Relaxed surfaces of SScAs (P3m1)

Miller indices refer to the conventional cell with roughly a = 3.7 Å, c = 26.0 Å. A slab's termination, or an adsorbate's site, needn't be the most stable one. Unless it was free, the lattice is the bulk crystal's, which may come from another functional.

A (0001) slab (5 As, 5 S and 5 Sc atoms), relaxed in PBEsol with the first 9 atoms held:
15
Lattice="3.6642 0 0 -1.8321 3.1733 0 0 0 37.7625" pbc="T T F"
Sc 0 2.116 12.006
As 0 0 13.561
Sc 1.832 1.058 15.104
S 0 2.116 16.734
Sc 1.832 1.058 18.304
S 0 0 19.779
Sc 0 2.116 21.387
S 1.832 1.058 22.69
As 0 2.116 25.429
S 0 0 7.457
Sc 0 2.116 8.676
S 1.832 1.058 10.41
As 0 0 26.768
As 1.832 1.058 28.961
As 0 2.116 30.297

A (0001) slab (5 As, 5 S and 5 Sc atoms), relaxed in PBEsol with the first 8 atoms held:
15
Lattice="3.6642 0 0 -1.8321 3.1733 0 0 0 38.0633" pbc="T T F"
As 0 2.116 12.333
S 0 0 15.374
Sc 0 2.116 16.617
S 1.832 1.058 18.327
Sc 0 2.116 19.93
As 0 0 21.484
Sc 1.832 1.058 23.028
S 0 2.116 24.657
As 0 2.116 7.491
As 0 0 8.822
As 1.832 1.058 10.999
Sc 1.832 1.058 26.224
S 0 0 27.712
Sc 0 2.116 29.377
S 1.832 1.058 30.627
